Computed properties of Sc3CuS3Te2 (P-62m)

Sc3CuS3Te2 was built from Sc3CuS3Se2 (P-62m; itself a randomly generated crystal) by replacing Se by Te.

VASP relaxed the cell in PBE, with PBE PAW potentials (S, Sc_sv, Cu, Te), a 500 eV cutoff, Gaussian smearing of 0.02 eV. That geometry also served for the hybrid HSEsol (VASP). A copy was also relaxed with the machine-learned potential MACE-MPA-0.

Computing times, on virtual CPUs of a shared server
Method | k-points | One run
PBE (VASP) | 4×4×7 | not given
MS2 (GPAW) | 4×4×7 | 22 min on 4 CPUs
HSEsol (VASP) | 2×2×4 | not given
MACE-MPA-0 | n/a | under 1 s on 1 CPU
One run is the wall time to compute the 9-atom cell from scratch, at fixed geometry with those k-points, plus any analysis of its bands, orbitals and charges, which differs between methods.

The HSEsol k-mesh misses a band edge, which was reached by a step of 0.09 eV along the PBE bands. Spin-orbit coupling is left out of the properties listed below, though the crystal holds Te. The formation energy's elemental references include the S8 molecule.

{"space_group": "P-62m (No. 189)", "abc_angstrom": [9.106, 9.106, 4.162], "angles": [90, 90, 120], "sites": [["S", "3g", 0, 0.2427, 0.5], ["Sc", "3f", 0, 0.3785, 0], ["Cu", "1b", 0, 0, 0.5], ["Te", "2c", 0.3333, 0.6667, 0]]}

Band gap (eV): PBE gives 0.92, HSEsol gives 1.67
Formation energy (eV/atom): PBE gives −1.029, MACE-MPA-0 gives −1.019
Volume per atom (Å³): PBE gives 33.21, MACE-MPA-0 gives 33.20
Bulk modulus (GPa): PBE gives 41, MACE-MPA-0 gives 39
Harmonic-mean electron mass (m_e): PBE gives 1.389
Harmonic-mean hole mass (m_e): PBE gives 0.58

In PBE the gap is indirect; the valence edge is mainly Te p; the conduction edge is mainly Sc d.

At 0 K, PBE finds no imaginary vibration at the zone centre, though MACE-MPA-0 finds it unstable, with imaginary vibration in a supercell of 36 atoms (down to 35i cm⁻¹).